Relaxed point defects in SbBiSi2Te6 (R3)

Each is one defect in a periodic cell, named by the atoms that it adds and removes. Nearby atoms may have rearranged, and its site needn't be the most stable one. Unless it was free, the lattice is the bulk crystal's, which may come from another functional.

One Sb vacancy (Bi7Sb6Si14Te42), relaxed in r2SCAN+rVV10:
69
Lattice="3.6255 10.4658 -7.2476 -7.2509 8.3727 7.2476 7.2509 20.9317 7.2476" pbc="T T T"
Si 3.665 14.632 -4.779
Si 7.251 20.932 -2.487
Si 3.569 14.642 -2.446
Te -1.195 14.683 -1.66
Te 2.376 16.74 -1.651
Te 6.107 18.838 -1.664
Te 6.01 22.969 -1.664
Te 2.375 8.498 -1.633
Te 2.547 12.533 -1.633
Te 1.231 10.527 1.617
Te -2.392 12.556 1.643
Te 1.199 23.048 1.643
Te 1.224 6.262 1.654
Te -2.478 8.375 1.65
Te 1.186 14.647 1.654
Te 4.866 16.797 1.65
Te -2.383 16.901 1.682
Te 1.216 18.786 1.685
Te -2.569 20.883 1.682
Te 4.759 20.935 1.656
Te 4.863 25.064 1.65
Te 8.41 27.23 1.685
Te 4.841 29.326 1.654
Te 8.577 31.29 1.682
Si 3.625 10.466 2.428
Si -3.601 10.494 2.451
Si -0.037 16.722 2.469
Si 3.589 23.032 2.451
Si 7.249 29.348 2.469
Bi -0.004 8.386 3.615
Sb -0.042 12.6 3.578
Bi 3.639 14.649 3.615
Bi -3.621 14.938 3.639
Bi -0.25 20.792 3.639
Bi 7.251 20.932 3.646
Sb -0.014 25.061 3.578
Bi 3.616 27.201 3.615
Sb 3.682 31.414 3.578
Bi 7.497 33.344 3.639
Sb -3.631 6.231 3.662
Sb 3.586 18.868 3.662
Sb 7.296 25.137 3.662
Si -3.653 10.502 4.784
Si 0.02 16.799 4.802
Si 3.608 22.983 4.784
Si 7.288 29.26 4.802
Te -4.781 8.389 5.613
Te -1.26 10.561 5.594
Te -4.867 12.555 5.588
Te -1.131 14.679 5.586
Te 2.433 16.783 5.596
Te -1.296 18.74 5.614
Te 6.03 18.785 5.613
Te 2.437 20.905 5.588
Te -1.271 23.078 5.586
Te 6.002 23.062 5.613
Te 2.361 25.025 5.594
Te 6.068 27.179 5.596
Te 2.385 29.361 5.584
Te 6.027 31.317 5.586
Te 2.525 33.488 5.594
Te -2.481 16.734 8.865
Te -2.375 20.882 8.865
Te 1.193 23.005 8.89
Te 4.875 25.151 8.933
Te 1.243 27.145 8.904
Te 1.249 31.461 8.904
Si 0.012 25.083 9.699
Si 0.045 25.124 12.031
